Relaxed crystal structures

CaMgIn (P-62m), relaxed in r2SCAN:
{"group": "P-62m", "cell": {"a": 7.971, "c": 4.483}, "sites": [["Ca", "3f", 0.5837, 0, 0], ["Mg", "3g", 0.2446, 0, 0.5], ["In", "2d", "1/3", "2/3", 0.5], ["In", "1a", 0, 0, 0]]}

CaCd3In4 (P4/mmm), relaxed in PBE:
{"group": "P4/mmm", "cell": {"a": 4.717, "c": 9.195}, "sites": [["Ca", "1a", 0, 0, 0], ["Cd", "1c", 0.5, 0.5, 0], ["Cd", "1b", 0, 0, 0.5], ["Cd", "1d", 0.5, 0.5, 0.5], ["In", "4i", 0, 0.5, 0.2622]]}

CaIn4Sn3 (P4/mmm), relaxed in PBE:
{"group": "P4/mmm", "cell": {"a": 4.743, "c": 9.775}, "sites": [["Ca", "1a", 0, 0, 0], ["Sn", "1c", 0.5, 0.5, 0], ["Sn", "1b", 0, 0, 0.5], ["Sn", "1d", 0.5, 0.5, 0.5], ["In", "4i", 0, 0.5, 0.2523]]}

CaMg4In5 (P4/m), relaxed in r2SCAN:
{"group": "P4/m", "cell": {"a": 7.299, "c": 4.446}, "sites": [["Ca", "1a", 0, 0, 0], ["Mg", "4j", 0.4179, 0.202, 0], ["In", "4k", 0.1052, 0.3075, 0.5], ["In", "1d", 0.5, 0.5, 0.5]]}

CaHgIn6 (Fm-3m), relaxed in r2SCAN:
{"group": "Fm-3m", "cell": {"a": 9.387}, "sites": [["Ca", "4a", 0, 0, 0], ["Hg", "4b", 0.5, 0.5, 0.5], ["In", "24d", 0, 0.25, 0.25]]}

CaMgIn6 (Fm-3m), relaxed in PBEsol:
{"group": "Fm-3m", "cell": {"a": 9.203}, "sites": [["Ca", "4a", 0, 0, 0], ["Mg", "4b", 0.5, 0.5, 0.5], ["In", "24d", 0, 0.25, 0.25]]}
